Relaxed structures from a DFT study of HBr adsorbed on amorphous HfO2 with 6.7 OH per nm²

They can include metastable forms and reference structures, such as a clean host or a free molecule. Learned potentials proposed many of the starting structures, and made any amorphous part.

A slab (BrH15Hf28O63), relaxed in r2SCAN+rVV10 with the first 49 atoms held:
107
Lattice="11.0452 0 0 -0.3012 10.8186 0 0 0 30" pbc="T T F"
H 3.936 6.808 5
O 4.146 7.473 5.655
H 0.503 1.544 6.021
H 2.618 3.776 6.006
O 1.034 0.885 6.479
O 1.971 3.436 6.627
H 6.892 8.544 6.691
O 1.544 9.102 6.869
O 9.528 8.735 7.066
Hf 3.057 7.979 7.209
H 4.377 10.627 7.22
O 2.018 6.307 7.3
O 4.565 9.685 7.311
O 6.901 8.257 7.61
Hf -0.088 9.996 7.559
O 10.165 4.413 7.75
Hf 2.333 1.742 7.914
O 4.261 1.958 7.916
Hf 1.026 4.792 7.981
H 6.879 6.044 7.958
O 9.872 0.572 8.287
O 6.962 5.309 8.578
O 7.571 2.533 8.751
Hf 8.725 8.243 8.782
O 1.72 0.124 8.932
Hf 5.617 9.168 9.042
O 1.548 3.061 9.13
Hf 8.717 4.309 9.109
O 3.958 7.954 9.117
Hf 5.618 2.347 9.356
O 9.403 6.454 9.389
O 10.53 9.066 9.431
O 5.564 0.263 9.567
Hf 8.797 1.012 9.78
O 7.66 9.826 9.836
O 0.983 5.385 9.872
O 5.046 4.194 9.951
O 6.887 7.56 9.973
O 9.74 2.813 10.215
Hf 6.206 5.764 10.69
O 1.466 8.172 10.661
Hf 0.733 10.249 10.7
Hf -0.152 6.857 10.828
Hf 0.517 3.438 10.92
O 7.726 4.499 10.956
O 4.279 2.079 11.061
O 6.846 1.814 11.203
Hf 3.387 7.977 11.179
O 5.192 9.052 11.168
O 9.974 0.152 11.234
O 0.979 1.474 11.336
O 4.187 6.109 11.334
Hf 5.168 0.292 11.641
O 10.29 5.032 11.596
O 2.807 10.16 11.552
Hf 4.028 4.001 11.779
O 9.396 8.085 11.793
Hf 7.365 8.733 11.783
O 2.088 3.846 12.166
Hf 7.548 3.156 12.528
O 6.736 6.889 12.472
O 5.795 4.187 12.604
O 6.653 10.478 12.603
O 0.455 9.879 12.708
O 0.401 6.849 12.911
Hf 10.768 1.05 12.978
O 8.806 1.657 13.195
O 10.951 3.135 13.217
O 3.04 8.097 13.235
O 4.387 0.239 13.521
Hf 10.236 5.133 13.59
Hf 10.169 8.551 13.742
Hf 2.227 10.061 13.726
O 8.285 4.675 13.784
H 5.833 4.794 13.936
O 7.956 8.749 13.864
O 3.237 5.161 13.993
O 1.557 1.201 14.056
Hf 1.856 3.293 14.17
Hf 7.993 0.105 14.298
O 6.58 1.996 14.271
O 9.681 10.468 14.349
O 3.88 2.808 14.353
Hf 7.414 6.669 14.379
Hf 1.962 6.767 14.366
O 9.458 6.806 14.62
O 0.774 5.03 14.804
O 1.015 8.589 14.835
O 5.912 5.239 14.851
H 7.081 2.409 15.018
Hf 4.789 1.221 15.198
O 6.021 10.549 15.559
O 3.013 10.642 15.738
Hf 4.207 4.621 15.806
H 5.934 9.608 15.81
O 6.564 7.626 15.91
O 2.998 6.436 16.139
O 2.374 3.541 16.25
H 2.359 10.643 16.442
Br 8.672 1.749 16.49
H 6.028 7.11 16.532
O 5.121 2.756 16.617
H 1.701 4.042 16.724
H 3.179 6.866 16.979
H 5.892 2.781 17.195
O 4.907 5.489 17.484
H 5.522 5.096 18.106

A slab (BrH15Hf28O63), relaxed in r2SCAN+rVV10 with the first 49 atoms held:
107
Lattice="11.0452 0 0 -0.3012 10.8186 0 0 0 30" pbc="T T F"
H 3.936 6.808 5
O 4.146 7.473 5.655
H 0.503 1.544 6.021
H 2.618 3.776 6.006
O 1.034 0.885 6.479
O 1.971 3.436 6.627
H 6.892 8.544 6.691
O 1.544 9.102 6.869
O 9.528 8.735 7.066
Hf 3.057 7.979 7.209
H 4.377 10.627 7.22
O 2.018 6.307 7.3
O 4.565 9.685 7.311
O 6.901 8.257 7.61
Hf -0.088 9.996 7.559
O 10.165 4.413 7.75
Hf 2.333 1.742 7.914
O 4.261 1.958 7.916
Hf 1.026 4.792 7.981
H 6.879 6.044 7.958
O 9.872 0.572 8.287
O 6.962 5.309 8.578
O 7.571 2.533 8.751
Hf 8.725 8.243 8.782
O 1.72 0.124 8.932
Hf 5.617 9.168 9.042
O 1.548 3.061 9.13
Hf 8.717 4.309 9.109
O 3.958 7.954 9.117
Hf 5.618 2.347 9.356
O 9.403 6.454 9.389
O 10.53 9.066 9.431
O 5.564 0.263 9.567
Hf 8.797 1.012 9.78
O 7.66 9.826 9.836
O 0.983 5.385 9.872
O 5.046 4.194 9.951
O 6.887 7.56 9.973
O 9.74 2.813 10.215
Hf 6.206 5.764 10.69
O 1.466 8.172 10.661
Hf 0.733 10.249 10.7
Hf -0.152 6.857 10.828
Hf 0.517 3.438 10.92
O 7.726 4.499 10.956
O 4.279 2.079 11.061
O 6.846 1.814 11.203
Hf 3.387 7.977 11.179
O 5.192 9.052 11.168
O 9.964 0.152 11.26
O 0.978 1.47 11.335
O 4.166 6.116 11.329
O 2.806 10.184 11.539
Hf 5.178 0.317 11.623
O 10.309 5.044 11.604
Hf 7.356 8.695 11.743
Hf 4.022 4.005 11.763
O 9.386 8.086 11.769
O 2.088 3.846 12.166
O 6.716 6.879 12.469
O 6.683 10.459 12.5
Hf 7.471 3.116 12.636
O 5.763 4.226 12.613
O 0.465 9.871 12.746
O 0.381 6.902 12.938
Hf 10.79 1.052 12.989
O 8.86 1.712 13.247
O -0.073 3.14 13.233
O 2.985 8.135 13.239
O 4.413 0.283 13.48
Hf 10.226 5.148 13.587
Hf 10.085 8.579 13.705
Hf 2.311 10.153 13.716
O 8.28 4.683 13.805
O 7.935 8.753 13.815
H 5.765 4.843 13.946
O 3.247 5.168 13.965
O 1.584 1.215 14.051
O 6.58 1.86 14.134
Hf 7.91 0.132 14.153
Hf 1.882 3.298 14.182
Hf 2.019 6.691 14.323
O 3.902 2.846 14.385
Hf 7.393 6.668 14.383
O 9.623 10.504 14.381
O 9.438 6.832 14.608
O 0.77 5.035 14.787
O 5.867 5.287 14.858
O 0.965 8.612 14.946
Hf 4.939 1.298 15.155
O 3.185 10.609 15.637
O 6.243 10.668 15.706
Hf 4.204 4.654 15.884
O 6.609 7.66 15.919
H 1.028 8.755 15.942
H 6.148 9.743 16.008
O 2.987 6.464 16.112
O 2.346 3.613 16.256
H 2.816 10.229 16.475
H 6.044 7.197 16.555
O 5.057 2.78 16.657
H 1.679 4.152 16.697
H 2.889 7.043 16.902
H 5.442 2.773 17.535
O 4.942 5.457 17.531
Br 1.841 8.862 17.893
H 5.537 5.193 18.232

A slab (BrH15Hf28O63), relaxed in r2SCAN+rVV10 with the first 49 atoms held:
107
Lattice="11.0452 0 0 -0.3012 10.8186 0 0 0 30" pbc="T T F"
H 3.936 6.808 5
O 4.146 7.473 5.655
H 0.503 1.544 6.021
H 2.618 3.776 6.006
O 1.034 0.885 6.479
O 1.971 3.436 6.627
H 6.892 8.544 6.691
O 1.544 9.102 6.869
O 9.528 8.735 7.066
Hf 3.057 7.979 7.209
H 4.377 10.627 7.22
O 2.018 6.307 7.3
O 4.565 9.685 7.311
O 6.901 8.257 7.61
Hf -0.088 9.996 7.559
O 10.165 4.413 7.75
Hf 2.333 1.742 7.914
O 4.261 1.958 7.916
Hf 1.026 4.792 7.981
H 6.879 6.044 7.958
O 9.872 0.572 8.287
O 6.962 5.309 8.578
O 7.571 2.533 8.751
Hf 8.725 8.243 8.782
O 1.72 0.124 8.932
Hf 5.617 9.168 9.042
O 1.548 3.061 9.13
Hf 8.717 4.309 9.109
O 3.958 7.954 9.117
Hf 5.618 2.347 9.356
O 9.403 6.454 9.389
O 10.53 9.066 9.431
O 5.564 0.263 9.567
Hf 8.797 1.012 9.78
O 7.66 9.826 9.836
O 0.983 5.385 9.872
O 5.046 4.194 9.951
O 6.887 7.56 9.973
O 9.74 2.813 10.215
Hf 6.206 5.764 10.69
O 1.466 8.172 10.661
Hf 0.733 10.249 10.7
Hf -0.152 6.857 10.828
Hf 0.517 3.438 10.92
O 7.726 4.499 10.956
O 4.279 2.079 11.061
O 6.846 1.814 11.203
Hf 3.387 7.977 11.179
O 5.192 9.052 11.168
O 9.974 0.158 11.248
O 0.987 1.48 11.34
O 4.174 6.113 11.328
Hf 5.158 0.3 11.635
O 10.297 5.038 11.598
O 2.799 10.175 11.55
Hf 7.382 8.7 11.75
Hf 4.025 4.005 11.764
O 9.406 8.091 11.791
O 2.089 3.871 12.164
O 6.738 6.883 12.469
O 6.688 10.458 12.503
Hf 7.483 3.126 12.601
O 5.771 4.241 12.607
O 0.454 9.902 12.729
O 0.392 6.87 12.918
Hf 10.793 1.062 12.984
O 8.857 1.712 13.207
O -0.071 3.151 13.231
O 3.022 8.11 13.242
O 4.426 0.168 13.527
Hf 10.229 5.148 13.585
O 8.286 4.681 13.821
Hf 10.159 8.592 13.75
O 7.946 8.764 13.84
Hf 2.251 10.086 13.758
H 5.801 4.862 13.924
O 3.207 5.197 14.016
O 1.572 1.223 14.075
O 6.574 1.874 14.102
Hf 7.924 0.142 14.153
Hf 1.863 3.325 14.166
O 3.899 2.856 14.319
Hf 7.421 6.694 14.38
Hf 1.934 6.801 14.373
O 9.636 10.52 14.39
O 9.461 6.833 14.618
O 0.753 5.049 14.819
O 5.886 5.304 14.843
O 0.995 8.618 14.861
Hf 4.938 1.322 15.09
O 3.124 10.669 15.707
O 6.228 10.679 15.697
Hf 4.192 4.669 15.803
O 6.638 7.64 15.959
H 6.129 9.746 15.967
O 2.964 6.457 16.167
O 2.352 3.59 16.254
Br 8.952 2.527 16.441
H 6.054 7.13 16.541
H 2.532 10.704 16.463
O 5.071 2.809 16.611
H 1.683 4.171 16.634
H 3.175 6.921 16.98
H 9.69 1.77 17.394
H 5.658 2.843 17.369
O 4.922 5.544 17.482
H 5.635 5.195 18.018

A slab (BrH15Hf28O63), relaxed in r2SCAN+rVV10 with the first 49 atoms held:
107
Lattice="11.0452 0 0 -0.3012 10.8186 0 0 0 30" pbc="T T F"
H 3.936 6.808 5
O 4.146 7.473 5.655
H 0.503 1.544 6.021
H 2.618 3.776 6.006
O 1.034 0.885 6.479
O 1.971 3.436 6.627
H 6.892 8.544 6.691
O 1.544 9.102 6.869
O 9.528 8.735 7.066
Hf 3.057 7.979 7.209
H 4.377 10.627 7.22
O 2.018 6.307 7.3
O 4.565 9.685 7.311
O 6.901 8.257 7.61
Hf -0.088 9.996 7.559
O 10.165 4.413 7.75
Hf 2.333 1.742 7.914
O 4.261 1.958 7.916
Hf 1.026 4.792 7.981
H 6.879 6.044 7.958
O 9.872 0.572 8.287
O 6.962 5.309 8.578
O 7.571 2.533 8.751
Hf 8.725 8.243 8.782
O 1.72 0.124 8.932
Hf 5.617 9.168 9.042
O 1.548 3.061 9.13
Hf 8.717 4.309 9.109
O 3.958 7.954 9.117
Hf 5.618 2.347 9.356
O 9.403 6.454 9.389
O 10.53 9.066 9.431
O 5.564 0.263 9.567
Hf 8.797 1.012 9.78
O 7.66 9.826 9.836
O 0.983 5.385 9.872
O 5.046 4.194 9.951
O 6.887 7.56 9.973
O 9.74 2.813 10.215
Hf 6.206 5.764 10.69
O 1.466 8.172 10.661
Hf 0.733 10.249 10.7
Hf -0.152 6.857 10.828
Hf 0.517 3.438 10.92
O 7.726 4.499 10.956
O 4.279 2.079 11.061
O 6.846 1.814 11.203
Hf 3.387 7.977 11.179
O 5.192 9.052 11.168
O 9.908 0.176 11.281
O 0.947 1.464 11.33
O 4.216 6.1 11.361
O 2.816 10.17 11.532
O 10.276 5.029 11.573
Hf 5.124 0.288 11.681
Hf 4.041 3.983 11.809
O 9.403 8.088 11.774
Hf 7.369 8.699 11.758
O 2.099 3.828 12.161
O 6.755 6.84 12.443
Hf 7.591 3.168 12.494
O 6.636 10.424 12.586
O 5.809 4.023 12.693
O 0.442 9.902 12.702
O 0.409 6.846 12.879
Hf 10.731 1.062 12.996
O 10.93 3.144 13.197
O 3.027 8.122 13.225
O 8.744 1.69 13.347
O 4.368 0.289 13.57
Hf 10.255 5.144 13.566
Hf 10.181 8.574 13.741
Hf 2.236 10.093 13.731
O 8.296 4.686 13.789
O 7.947 8.676 13.837
H 5.815 4.811 13.943
O 3.224 5.215 13.967
O 1.529 1.235 14.056
Hf 1.87 3.304 14.178
Hf 1.939 6.798 14.346
Hf 7.628 10.817 14.272
O 3.875 2.86 14.361
Hf 7.477 6.623 14.356
O 9.671 10.48 14.371
O 9.509 6.802 14.601
O 0.769 5.038 14.788
O 5.87 5.354 14.795
O 0.972 8.592 14.819
O 6.564 1.314 14.862
Hf 4.709 1.312 15.373
O 2.983 10.526 15.655
Hf 4.181 4.771 15.808
O 2.924 6.531 16.144
O 6.885 7.431 16.1
O 2.35 3.638 16.248
H 7.115 8.879 16.242
O 7.274 9.904 16.189
H 2.607 10.278 16.502
O 5.047 3.051 16.589
H 1.66 4.164 16.666
H 6.205 6.999 16.654
H 6.672 10.328 16.842
H 3.146 7.007 16.949
O 4.949 5.75 17.416
H 5.367 2.864 17.476
Br 5.244 0.336 17.92
H 5.568 5.324 18.013

A slab (BrH15Hf28O63), relaxed in r2SCAN+rVV10 with the first 49 atoms held:
107
Lattice="11.0452 0 0 -0.3012 10.8186 0 0 0 30" pbc="T T F"
H 3.936 6.808 5
O 4.146 7.473 5.655
H 0.503 1.544 6.021
H 2.618 3.776 6.006
O 1.034 0.885 6.479
O 1.971 3.436 6.627
H 6.892 8.544 6.691
O 1.544 9.102 6.869
O 9.528 8.735 7.066
Hf 3.057 7.979 7.209
H 4.377 10.627 7.22
O 2.018 6.307 7.3
O 4.565 9.685 7.311
O 6.901 8.257 7.61
Hf -0.088 9.996 7.559
O 10.165 4.413 7.75
Hf 2.333 1.742 7.914
O 4.261 1.958 7.916
Hf 1.026 4.792 7.981
H 6.879 6.044 7.958
O 9.872 0.572 8.287
O 6.962 5.309 8.578
O 7.571 2.533 8.751
Hf 8.725 8.243 8.782
O 1.72 0.124 8.932
Hf 5.617 9.168 9.042
O 1.548 3.061 9.13
Hf 8.717 4.309 9.109
O 3.958 7.954 9.117
Hf 5.618 2.347 9.356
O 9.403 6.454 9.389
O 10.53 9.066 9.431
O 5.564 0.263 9.567
Hf 8.797 1.012 9.78
O 7.66 9.826 9.836
O 0.983 5.385 9.872
O 5.046 4.194 9.951
O 6.887 7.56 9.973
O 9.74 2.813 10.215
Hf 6.206 5.764 10.69
O 1.466 8.172 10.661
Hf 0.733 10.249 10.7
Hf -0.152 6.857 10.828
Hf 0.517 3.438 10.92
O 7.726 4.499 10.956
O 4.279 2.079 11.061
O 6.846 1.814 11.203
Hf 3.387 7.977 11.179
O 5.192 9.052 11.168
O 9.919 0.162 11.298
O 0.961 1.471 11.309
O 4.185 6.126 11.353
Hf 5.14 0.3 11.638
O 10.29 5.056 11.603
O 2.77 10.196 11.555
Hf 7.406 8.729 11.738
Hf 4.031 3.954 11.846
O 9.416 8.079 11.776
O 2.065 3.978 12.178
O 6.767 6.939 12.485
O 6.661 10.46 12.518
Hf 7.487 3.14 12.596
O 5.821 4.314 12.609
O 0.398 9.916 12.735
O 0.377 6.893 12.933
Hf 10.789 1.094 12.952
O -0.07 3.147 13.109
O 3.004 8.111 13.229
O 8.845 1.683 13.3
O 4.462 0.069 13.547
Hf 10.242 5.121 13.59
Hf 10.204 8.529 13.739
Hf 2.247 10.089 13.75
O 3.853 2.794 13.818
O 8.297 4.691 13.805
O 8.06 8.866 13.812
O 1.599 1.187 13.95
H 5.834 4.891 13.932
O 6.509 1.89 14.026
O 3.293 5.264 14.112
Hf 7.826 0.171 14.177
Hf 1.841 3.28 14.16
Hf 7.447 6.713 14.37
Hf 1.948 6.796 14.376
O 9.478 6.822 14.626
O 9.668 10.541 14.643
O 0.818 5.04 14.762
O 5.936 5.351 14.855
O 0.994 8.632 14.855
Hf 4.793 1.471 14.977
H 10.39 0.236 15.376
O 3.331 0.024 15.697
O 6.437 0.031 15.709
Hf 4.246 4.895 15.887
O 6.67 7.734 15.89
H 5.994 9.948 16.045
O 2.754 3.374 16.122
O 2.909 6.576 16.218
Br 10.796 2.308 16.262
H 2.658 0.212 16.36
O 5.306 3.049 16.363
H 6.262 3.178 16.399
H 6.119 7.276 16.545
H 2.065 3.308 16.799
H 3.001 7.081 17.029
O 4.971 5.818 17.519
H 5.611 5.397 18.098

A slab (BrH15Hf28O63), relaxed in r2SCAN+rVV10 with the first 49 atoms held:
107
Lattice="11.0452 0 0 -0.3012 10.8186 0 0 0 30" pbc="T T F"
H 3.936 6.808 5
O 4.146 7.473 5.655
H 0.503 1.544 6.021
H 2.618 3.776 6.006
O 1.034 0.885 6.479
O 1.971 3.436 6.627
H 6.892 8.544 6.691
O 1.544 9.102 6.869
O 9.528 8.735 7.066
Hf 3.057 7.979 7.209
H 4.377 10.627 7.22
O 2.018 6.307 7.3
O 4.565 9.685 7.311
O 6.901 8.257 7.61
Hf -0.088 9.996 7.559
O 10.165 4.413 7.75
Hf 2.333 1.742 7.914
O 4.261 1.958 7.916
Hf 1.026 4.792 7.981
H 6.879 6.044 7.958
O 9.872 0.572 8.287
O 6.962 5.309 8.578
O 7.571 2.533 8.751
Hf 8.725 8.243 8.782
O 1.72 0.124 8.932
Hf 5.617 9.168 9.042
O 1.548 3.061 9.13
Hf 8.717 4.309 9.109
O 3.958 7.954 9.117
Hf 5.618 2.347 9.356
O 9.403 6.454 9.389
O 10.53 9.066 9.431
O 5.564 0.263 9.567
Hf 8.797 1.012 9.78
O 7.66 9.826 9.836
O 0.983 5.385 9.872
O 5.046 4.194 9.951
O 6.887 7.56 9.973
O 9.74 2.813 10.215
Hf 6.206 5.764 10.69
O 1.466 8.172 10.661
Hf 0.733 10.249 10.7
Hf -0.152 6.857 10.828
Hf 0.517 3.438 10.92
O 7.726 4.499 10.956
O 4.279 2.079 11.061
O 6.846 1.814 11.203
Hf 3.387 7.977 11.179
O 5.192 9.052 11.168
O 9.948 0.188 11.252
O 0.992 1.49 11.343
O 4.181 6.127 11.351
O 2.785 10.18 11.542
O 10.28 5.051 11.583
Hf 5.19 0.305 11.652
Hf 4.033 3.959 11.811
O 9.399 8.11 11.823
Hf 7.382 8.713 11.766
O 2.062 4.02 12.151
O 6.779 6.874 12.45
Hf 7.467 3.113 12.608
O 5.803 4.324 12.606
O 6.701 10.449 12.587
O 0.441 9.902 12.717
O 0.399 6.859 12.916
Hf 10.737 1.068 12.973
O 10.953 3.162 13.164
O 2.995 8.128 13.256
O 8.818 1.736 13.396
O 4.414 0.111 13.519
Hf 10.254 5.143 13.564
Hf 2.227 10.089 13.74
O 3.832 2.863 13.846
O 8.291 4.716 13.8
Hf 10.148 8.608 13.776
H 5.756 4.964 13.863
O 7.881 8.693 13.918
O 6.453 1.909 13.989
O 1.501 1.253 14.073
Hf 1.845 3.317 14.084
O 3.241 5.316 14.096
Hf 7.875 0.122 14.31
Hf 7.497 6.631 14.313
O 9.6 10.501 14.271
Hf 1.887 6.836 14.376
O 9.504 6.813 14.616
O 0.77 5.005 14.814
O 5.857 5.429 14.8
O 0.971 8.643 14.863
Hf 4.774 1.468 14.959
O 3.3 0.014 15.679
O 6.286 0.158 15.717
Hf 4.182 4.912 15.831
O 2.578 3.481 16.137
O 2.855 6.551 16.249
H 2.619 0.175 16.34
O 6.96 7.266 16.285
O 5.156 3.067 16.396
H 6.104 3.156 16.543
H 6.132 10.466 16.523
H 1.867 3.817 16.695
H 7.36 8.078 16.7
H 6.242 6.819 16.84
H 2.961 7.083 17.041
Br 8.431 9.931 17.04
O 5.09 5.862 17.43
H 5.515 5.334 18.111

A slab (BrH15Hf28O63), relaxed in r2SCAN+rVV10 with the first 49 atoms held:
107
Lattice="11.0452 0 0 -0.3012 10.8186 0 0 0 30" pbc="T T F"
H 3.936 6.808 5
O 4.146 7.473 5.655
H 0.503 1.544 6.021
H 2.618 3.776 6.006
O 1.034 0.885 6.479
O 1.971 3.436 6.627
H 6.892 8.544 6.691
O 1.544 9.102 6.869
O 9.528 8.735 7.066
Hf 3.057 7.979 7.209
H 4.377 10.627 7.22
O 2.018 6.307 7.3
O 4.565 9.685 7.311
O 6.901 8.257 7.61
Hf -0.088 9.996 7.559
O 10.165 4.413 7.75
Hf 2.333 1.742 7.914
O 4.261 1.958 7.916
Hf 1.026 4.792 7.981
H 6.879 6.044 7.958
O 9.872 0.572 8.287
O 6.962 5.309 8.578
O 7.571 2.533 8.751
Hf 8.725 8.243 8.782
O 1.72 0.124 8.932
Hf 5.617 9.168 9.042
O 1.548 3.061 9.13
Hf 8.717 4.309 9.109
O 3.958 7.954 9.117
Hf 5.618 2.347 9.356
O 9.403 6.454 9.389
O 10.53 9.066 9.431
O 5.564 0.263 9.567
Hf 8.797 1.012 9.78
O 7.66 9.826 9.836
O 0.983 5.385 9.872
O 5.046 4.194 9.951
O 6.887 7.56 9.973
O 9.74 2.813 10.215
Hf 6.206 5.764 10.69
O 1.466 8.172 10.661
Hf 0.733 10.249 10.7
Hf -0.152 6.857 10.828
Hf 0.517 3.438 10.92
O 7.726 4.499 10.956
O 4.279 2.079 11.061
O 6.846 1.814 11.203
Hf 3.387 7.977 11.179
O 5.192 9.052 11.168
O 10.002 0.168 11.22
O 1.009 1.502 11.345
O 4.193 6.129 11.348
O 2.788 10.178 11.538
O 10.274 5.052 11.627
Hf 5.166 0.293 11.65
Hf 4.049 3.961 11.843
O 9.415 8.12 11.813
Hf 7.388 8.74 11.76
O 2.078 4 12.148
Hf 7.465 3.097 12.523
O 6.793 6.916 12.504
O 6.699 10.48 12.539
O 5.836 4.353 12.596
O 0.448 9.908 12.725
O 0.399 6.872 12.938
Hf 10.783 1.075 12.974
O 8.855 1.733 13.129
O -0.052 3.167 13.208
O 3.018 8.128 13.247
O 4.418 0.094 13.517
Hf 10.303 5.167 13.611
Hf 10.163 8.626 13.758
Hf 2.239 10.099 13.76
O 6.49 1.905 13.949
O 3.88 2.819 13.881
H 5.859 4.966 13.893
O 7.943 8.828 13.891
O 8.349 4.499 14.026
O 1.555 1.238 14.064
Hf 1.892 3.307 14.107
O 3.274 5.268 14.072
Hf 7.929 0.257 14.234
Hf 1.956 6.83 14.38
O 9.64 10.547 14.354
Hf 7.375 6.892 14.45
O 9.412 6.816 14.588
H 8.332 3.929 14.847
O 0.807 5.039 14.813
O 5.94 5.406 14.83
O 0.981 8.631 14.864
Hf 4.867 1.406 14.981
O 6.068 10.753 15.601
O 3.056 10.801 15.691
Hf 4.256 4.841 15.834
H 5.944 9.829 15.887
O 6.522 7.835 15.973
O 2.6 3.463 16.141
O 2.936 6.543 16.205
Br 8.636 2.262 16.311
H 2.724 0.118 16.402
O 5.238 2.995 16.377
H 6.193 3.014 16.582
H 5.98 7.315 16.592
H 1.921 3.748 16.763
H 3.076 7.033 17.019
O 4.969 5.75 17.48
H 5.626 5.319 18.033

A slab (BrH15Hf28O63), relaxed in r2SCAN+rVV10 with the first 49 atoms held:
107
Lattice="11.0452 0 0 -0.3012 10.8186 0 0 0 30" pbc="T T F"
H 3.936 6.808 5
O 4.146 7.473 5.655
H 0.503 1.544 6.021
H 2.618 3.776 6.006
O 1.034 0.885 6.479
O 1.971 3.436 6.627
H 6.892 8.544 6.691
O 1.544 9.102 6.869
O 9.528 8.735 7.066
Hf 3.057 7.979 7.209
H 4.377 10.627 7.22
O 2.018 6.307 7.3
O 4.565 9.685 7.311
O 6.901 8.257 7.61
Hf -0.088 9.996 7.559
O 10.165 4.413 7.75
Hf 2.333 1.742 7.914
O 4.261 1.958 7.916
Hf 1.026 4.792 7.981
H 6.879 6.044 7.958
O 9.872 0.572 8.287
O 6.962 5.309 8.578
O 7.571 2.533 8.751
Hf 8.725 8.243 8.782
O 1.72 0.124 8.932
Hf 5.617 9.168 9.042
O 1.548 3.061 9.13
Hf 8.717 4.309 9.109
O 3.958 7.954 9.117
Hf 5.618 2.347 9.356
O 9.403 6.454 9.389
O 10.53 9.066 9.431
O 5.564 0.263 9.567
Hf 8.797 1.012 9.78
O 7.66 9.826 9.836
O 0.983 5.385 9.872
O 5.046 4.194 9.951
O 6.887 7.56 9.973
O 9.74 2.813 10.215
Hf 6.206 5.764 10.69
O 1.466 8.172 10.661
Hf 0.733 10.249 10.7
Hf -0.152 6.857 10.828
Hf 0.517 3.438 10.92
O 7.726 4.499 10.956
O 4.279 2.079 11.061
O 6.846 1.814 11.203
Hf 3.387 7.977 11.179
O 5.192 9.052 11.168
O 9.975 0.157 11.248
O 0.988 1.48 11.34
O 4.174 6.113 11.328
Hf 5.158 0.3 11.635
O 10.297 5.038 11.598
O 2.799 10.175 11.551
Hf 7.382 8.7 11.75
Hf 4.025 4.005 11.764
O 9.406 8.091 11.791
O 2.089 3.871 12.164
O 6.738 6.884 12.47
O 6.687 10.458 12.504
Hf 7.483 3.127 12.601
O 5.771 4.242 12.607
O 0.454 9.902 12.729
O 0.392 6.87 12.919
Hf 10.793 1.062 12.983
O 8.857 1.711 13.204
O -0.071 3.152 13.23
O 3.022 8.11 13.242
O 4.426 0.168 13.527
Hf 10.228 5.148 13.584
O 8.286 4.682 13.82
Hf 10.159 8.592 13.75
O 7.947 8.764 13.84
Hf 2.251 10.086 13.758
H 5.801 4.862 13.925
O 3.207 5.197 14.017
O 1.572 1.224 14.075
O 6.575 1.875 14.104
Hf 7.925 0.143 14.153
Hf 1.863 3.325 14.166
O 3.9 2.857 14.319
Hf 7.42 6.695 14.38
Hf 1.934 6.801 14.374
O 9.637 10.521 14.389
O 9.46 6.834 14.619
O 0.752 5.05 14.82
O 5.886 5.303 14.845
O 0.995 8.618 14.861
Hf 4.938 1.322 15.091
O 3.123 10.671 15.708
O 6.227 10.678 15.695
Hf 4.191 4.669 15.804
O 6.633 7.645 15.955
H 6.128 9.744 15.963
O 2.963 6.457 16.168
O 2.349 3.591 16.255
Br 8.97 2.511 16.436
H 6.048 7.136 16.537
H 2.528 10.71 16.461
O 5.064 2.806 16.614
H 1.68 4.174 16.631
H 3.175 6.921 16.981
H 9.738 1.744 17.357
H 5.613 2.834 17.399
O 4.92 5.542 17.484
H 5.64 5.198 18.015

A slab (BrH15Hf28O63), relaxed in r2SCAN+rVV10 with the first 49 atoms held:
107
Lattice="11.0452 0 0 -0.3012 10.8186 0 0 0 30" pbc="T T F"
H 3.936 6.808 5
O 4.146 7.473 5.655
H 0.503 1.544 6.021
H 2.618 3.776 6.006
O 1.034 0.885 6.479
O 1.971 3.436 6.627
H 6.892 8.544 6.691
O 1.544 9.102 6.869
O 9.528 8.735 7.066
Hf 3.057 7.979 7.209
H 4.377 10.627 7.22
O 2.018 6.307 7.3
O 4.565 9.685 7.311
O 6.901 8.257 7.61
Hf -0.088 9.996 7.559
O 10.165 4.413 7.75
Hf 2.333 1.742 7.914
O 4.261 1.958 7.916
Hf 1.026 4.792 7.981
H 6.879 6.044 7.958
O 9.872 0.572 8.287
O 6.962 5.309 8.578
O 7.571 2.533 8.751
Hf 8.725 8.243 8.782
O 1.72 0.124 8.932
Hf 5.617 9.168 9.042
O 1.548 3.061 9.13
Hf 8.717 4.309 9.109
O 3.958 7.954 9.117
Hf 5.618 2.347 9.356
O 9.403 6.454 9.389
O 10.53 9.066 9.431
O 5.564 0.263 9.567
Hf 8.797 1.012 9.78
O 7.66 9.826 9.836
O 0.983 5.385 9.872
O 5.046 4.194 9.951
O 6.887 7.56 9.973
O 9.74 2.813 10.215
Hf 6.206 5.764 10.69
O 1.466 8.172 10.661
Hf 0.733 10.249 10.7
Hf -0.152 6.857 10.828
Hf 0.517 3.438 10.92
O 7.726 4.499 10.956
O 4.279 2.079 11.061
O 6.846 1.814 11.203
Hf 3.387 7.977 11.179
O 5.192 9.052 11.168
O 9.952 0.166 11.264
O 0.973 1.474 11.339
O 4.17 6.114 11.326
O 2.798 10.172 11.544
Hf 5.155 0.302 11.635
O 10.293 5.036 11.584
Hf 4.017 4.004 11.759
O 9.401 8.102 11.819
Hf 7.375 8.68 11.765
O 2.081 3.855 12.162
O 6.757 6.864 12.462
O 6.679 10.441 12.526
Hf 7.477 3.115 12.609
O 5.774 4.248 12.585
O 0.451 9.911 12.735
O 0.423 6.859 12.893
Hf 10.774 1.054 12.987
O -0.084 3.147 13.224
O 8.847 1.713 13.281
O 3.035 8.131 13.254
O 4.383 0.267 13.498
Hf 10.255 5.146 13.566
O 8.296 4.703 13.807
H 5.76 4.936 13.815
Hf 10.17 8.601 13.767
Hf 2.257 10.11 13.769
O 7.885 8.716 13.915
O 3.205 5.22 13.955
O 1.565 1.232 14.067
O 6.542 1.873 14.069
Hf 7.881 0.135 14.18
Hf 1.85 3.313 14.16
O 3.896 2.916 14.29
Hf 7.496 6.634 14.383
Hf 1.935 6.821 14.371
O 9.598 10.504 14.382
O 9.525 6.823 14.586
O 5.838 5.383 14.744
O 0.77 5.051 14.807
O 0.992 8.615 14.853
Hf 4.91 1.362 15.11
Hf 4.175 4.709 15.69
O 3.141 10.713 15.692
O 6.524 0.018 15.778
O 2.378 3.637 16.23
O 3.019 6.467 16.164
O 7.097 7.063 16.31
H 5.952 10.093 16.359
O 5.085 2.925 16.546
H 3.161 10.171 16.497
H 1.7 4.186 16.641
H 3.372 7.188 16.734
H 6.76 7.86 16.744
H 6.132 6.099 16.951
H 5.623 3.027 17.334
O 5.338 5.568 17.367
Br 4.664 8.746 17.799
H 4.928 6.264 17.912
